Relaxed structures: Fm-3m Na2Te(110) on P4mm BaTiO3(110)

2 cells of Na2Te(110) on 3 of BaTiO3(110), with [001] along [1-11]; the film is strained by −3.2% and −4.7% in the plane and +2.8% along its normal. The learned potential PET-MAD placed the film on the substrate, for up to three pairs of terminations. DFT then relaxed up to 6 Å on each side of the interface, with the rest of the substrate held and the rest of the film rigid, and the same atoms of each slab alone.

The strained slab of Fm-3m Na2Te(110) alone (32 Na and 16 Te atoms), relaxed in r2SCAN+rVV10:
48
Lattice="4.0379 5.6231 0 -8.0758 5.6231 0 0 0 32" pbc="T T F"
Te -2.177 3.409 6.827
Te -6.215 6.221 6.827
Na 0.779 3.345 6.925
Na -3.258 6.157 6.925
Na 2.936 6.279 6.918
Na -1.102 9.091 6.918
Na -1.199 4.752 9.442
Te 1.859 4.819 9.403
Na -5.237 7.564 9.442
Te -2.179 7.631 9.403
Na 0.88 7.692 9.441
Na -3.158 10.504 9.441
Te -2.178 3.412 12.063
Na 0.864 3.453 12.064
Te -6.216 6.223 12.063
Na 2.854 6.181 12.062
Na -3.174 6.265 12.064
Na -1.184 8.992 12.062
Na -1.184 4.775 14.687
Te 1.859 4.818 14.688
Na -5.222 7.586 14.687
Te -2.178 7.629 14.688
Na 0.864 7.67 14.688
Na -3.174 10.482 14.688
Te -2.178 3.412 17.312
Na 0.864 3.453 17.313
Te -6.216 6.223 17.312
Na 2.854 6.181 17.311
Na -3.174 6.265 17.313
Na -1.184 8.992 17.311
Na -1.184 4.775 19.936
Te 1.859 4.818 19.937
Na -5.222 7.586 19.936
Te -2.178 7.629 19.937
Na 0.864 7.67 19.938
Na -3.174 10.482 19.938
Te -2.18 3.414 22.597
Na 0.879 3.475 22.558
Te -6.218 6.226 22.597
Na 2.837 6.158 22.558
Na -3.159 6.287 22.558
Na -1.201 8.97 22.558
Na -1.102 4.874 25.081
Na 0.78 7.563 25.076
Na -5.14 7.685 25.081
Na -3.258 10.375 25.076
Te 1.86 4.814 25.173
Te -2.178 7.625 25.173
